Relaxed surfaces of AgGe23O47 (Pm)

Miller indices refer to the conventional cell with roughly a = 6.3 Å, b = 12.6 Å, c = 8.7 Å, beta = 90.1°. A slab's termination, or an adsorbate's site, needn't be the most stable one. Unless it was free, the lattice is the bulk crystal's, which may come from another functional.

A (010) slab with O added as an adsorbate (AgGe23O48, net moment 1 μB), relaxed in r2SCAN with the first 21 atoms held:
72
Lattice="6.2694 0 0 -0.0526 8.6408 0 0 0 26.2857" pbc="T T F"
O 6.258 0.002 5.965
O 6.243 2.882 5.955
O 6.224 5.765 5.955
O 1.959 1.443 7.025
O 4.276 1.444 7.028
Ge 6.251 1.445 7.03
O 1.941 4.323 7.019
O 4.26 4.325 7.024
Ge 6.234 4.324 7.024
O 1.923 7.203 7.029
O 4.241 7.204 7.031
Ge 6.218 7.2 7.033
Ge 3.125 0.003 7.28
Ge 3.107 2.885 7.273
Ge 3.091 5.763 7.281
O 6.262 0.004 8.403
O 6.244 2.886 8.394
O 6.226 5.763 8.392
O 3.12 0.003 9.089
O 3.103 2.892 9.081
O 3.087 5.759 9.091
Ge 6.258 0.005 10.233
Ge 6.24 2.882 10.237
Ge 6.222 5.768 10.238
O 1.213 1.455 10.29
O 5.015 1.451 10.287
O 1.188 4.326 10.312
O 5.005 4.324 10.311
O 1.179 7.198 10.29
O 4.98 7.196 10.288
Ge 3.114 1.445 10.357
Ge 3.097 4.324 10.352
Ge 3.079 7.206 10.362
O 3.125 0.006 11.531
O 3.109 2.889 11.527
O 3.091 5.76 11.53
O 6.265 0.004 12.112
O 6.244 2.869 12.187
O 6.227 5.781 12.188
Ge 6.239 4.325 13.328
O 1.911 1.448 13.426
Ge 6.258 1.399 13.365
O 4.334 1.452 13.428
O 1.883 4.324 13.437
O 4.325 4.326 13.435
O 1.875 7.199 13.426
O 4.299 7.202 13.426
Ge 6.222 7.252 13.367
Ge 3.132 0.005 13.509
Ge 3.113 2.879 13.482
Ge 3.096 5.771 13.478
O 6.267 0.006 14.526
O -0.016 2.885 14.593
O 6.232 5.765 14.594
O 3.135 0.003 15.395
O 3.114 2.884 15.375
O 3.101 5.767 15.374
Ge -0.011 2.902 16.381
Ge 6.231 5.747 16.384
Ge 3.11 4.329 16.63
Ge 3.132 1.429 16.722
O 1.147 4.329 16.673
O 5.073 4.318 16.678
Ge 3.089 7.213 16.728
Ag 0.001 0.004 16.908
O 1.204 1.618 16.856
O 5.057 1.611 16.851
O 1.161 7.039 16.855
O 5.019 7.035 16.852
O 3.133 0.004 17.814
O 3.125 2.916 17.824
O 3.096 5.729 17.823
